Relaxed structures: P-3m1 HfTe2(0001) on Pnma NiSi(001)

5 cells of HfTe2(0001) on 4 of NiSi(001), with [1-100] along [010]; the film is strained by +3.1% and −3.0% in the plane and +0.2% along its normal. The learned potential PET-MAD placed the film on the substrate, for up to three pairs of terminations. DFT then relaxed up to 6 Å on each side of the interface, with the rest of the substrate held and the rest of the film rigid, and the same atoms of each slab alone.

The interface (10 Hf, 40 Ni, 40 Si and 20 Te atoms), relaxed in r2SCAN+rVV10:
110
Lattice="-6.657 0 0 -3.3285 -10.218 0 0 0 38.4" pbc="T T F"
Si -7.488 -9.282 6.606
Si -4.159 -9.282 6.606
Si -7.488 -4.173 6.606
Si -4.159 -4.173 6.606
Ni -9.154 -7.796 7.022
Ni -5.825 -7.796 7.022
Ni -5.825 -2.687 7.022
Ni -2.497 -2.687 7.022
Ni -5.824 -5.196 7.685
Ni -2.496 -5.196 7.685
Ni -5.824 -0.087 7.685
Ni -2.496 -0.087 7.685
Si -7.489 -6.755 8.16
Si -4.161 -6.755 8.16
Si -4.161 -1.646 8.16
Si -0.832 -1.646 8.16
Si -9.153 -8.606 9.177
Si -5.825 -8.606 9.177
Si -5.825 -3.497 9.177
Si -2.496 -3.497 9.177
Ni -7.49 -10.194 9.732
Ni -4.161 -10.194 9.732
Ni -7.489 -5.085 9.732
Ni -4.161 -5.085 9.732
Ni -7.489 -7.619 10.393
Ni -4.161 -7.619 10.393
Ni -4.161 -2.51 10.393
Ni -0.832 -2.51 10.393
Si -5.824 -6.025 10.99
Si -2.496 -6.025 10.99
Si -5.824 -0.916 10.99
Si -2.496 -0.916 10.99
Si -7.489 -9.304 11.904
Si -4.161 -9.304 11.904
Si -7.489 -4.195 11.904
Si -4.161 -4.195 11.904
Ni -9.153 -7.705 12.493
Ni -5.825 -7.705 12.493
Ni -5.825 -2.595 12.493
Ni -2.496 -2.595 12.493
Ni -5.825 -5.15 13.175
Ni -2.496 -5.15 13.175
Ni -5.825 -0.041 13.175
Ni -2.496 -0.041 13.175
Si -7.489 -6.749 13.764
Si -4.161 -6.749 13.764
Si -4.161 -1.64 13.764
Si -0.832 -1.64 13.764
Si -9.16 -8.581 14.682
Si -5.827 -8.576 14.691
Si -5.842 -3.481 14.697
Si -2.481 -3.464 14.675
Ni -4.122 -5.08 15.243
Ni -7.489 -10.181 15.307
Ni -4.162 -10.174 15.287
Ni -7.51 -5.071 15.312
Ni -7.503 -7.64 15.922
Ni -4.155 -2.516 15.91
Ni -4.154 -7.59 15.951
Ni -0.838 -2.562 15.998
Si -5.841 -6.036 16.487
Si -5.838 -0.96 16.514
Si -2.487 -0.971 16.512
Si -2.465 -6.031 16.588
Si -4.119 -4.238 17.364
Si -4.157 -9.147 17.507
Si -7.496 -9.438 17.574
Si -7.511 -4.097 17.792
Ni -6.077 -7.73 18.023
Ni -5.62 -2.637 18.028
Ni -8.888 -7.718 18.097
Ni -2.678 -2.613 18.093
Ni -5.659 -5.228 18.595
Ni -2.263 -0.175 18.648
Ni -6.064 -0.153 18.68
Ni -2.733 -5.253 18.832
Si -4.187 -7.002 18.858
Si -0.793 -1.928 19.133
Si -4.185 -1.283 19.138
Si -7.462 -6.367 19.226
Te -3.446 -8.916 21.513
Te -3.448 -4.757 21.464
Te -6.89 -2.702 21.647
Te -3.491 -0.586 21.636
Te -6.868 -6.778 21.743
Hf -4.451 -6.839 23.293
Hf -4.551 -2.726 23.311
Hf -7.98 -8.864 23.421
Hf -7.982 -4.709 23.427
Hf -1.239 -0.596 23.416
Te -5.61 -4.771 24.992
Te -5.645 -8.779 25.078
Te -2.314 -6.772 25.142
Te -2.338 -2.664 25.112
Te -5.632 -0.714 25.107
Te -3.352 -8.818 28.329
Te -6.68 -6.774 28.329
Te -3.352 -4.73 28.329
Te -6.68 -2.687 28.329
Te -3.352 -0.643 28.329
Hf -7.755 -8.828 30.077
Hf -4.426 -6.784 30.077
Hf -7.755 -4.741 30.077
Hf -4.426 -2.697 30.077
Hf -1.098 -0.653 30.077
Te -5.495 -8.821 31.829
Te -8.824 -6.778 31.829
Te -5.495 -4.734 31.829
Te -2.167 -2.69 31.829
Te -5.495 -0.647 31.829

The strained slab of P-3m1 HfTe2(0001) alone (10 Hf and 20 Te atoms), relaxed in r2SCAN+rVV10:
30
Lattice="-6.657 0 0 -3.3285 -10.218 0 0 0 24" pbc="T T F"
Te -3.488 -8.797 6.847
Te -6.816 -6.752 6.847
Te -3.487 -4.708 6.847
Te -6.817 -2.665 6.848
Te -3.487 -0.623 6.847
Hf -7.874 -8.8 8.598
Hf -4.545 -6.757 8.599
Hf -7.875 -4.713 8.6
Hf -4.548 -2.67 8.599
Hf -1.218 -0.626 8.6
Te -5.627 -8.796 10.347
Te -2.298 -6.753 10.348
Te -5.628 -4.709 10.348
Te -2.299 -2.665 10.348
Te -5.627 -0.621 10.347
Te -3.338 -8.793 13.652
Te -6.666 -6.75 13.652
Te -3.338 -4.706 13.652
Te -6.666 -2.662 13.652
Te -3.338 -0.619 13.652
Hf -7.74 -8.803 15.4
Hf -4.412 -6.76 15.4
Hf -7.74 -4.716 15.4
Hf -4.412 -2.673 15.4
Hf -1.083 -0.629 15.4
Te -5.481 -8.797 17.153
Te -8.81 -6.753 17.153
Te -5.481 -4.71 17.153
Te -2.153 -2.666 17.153
Te -5.481 -0.622 17.153
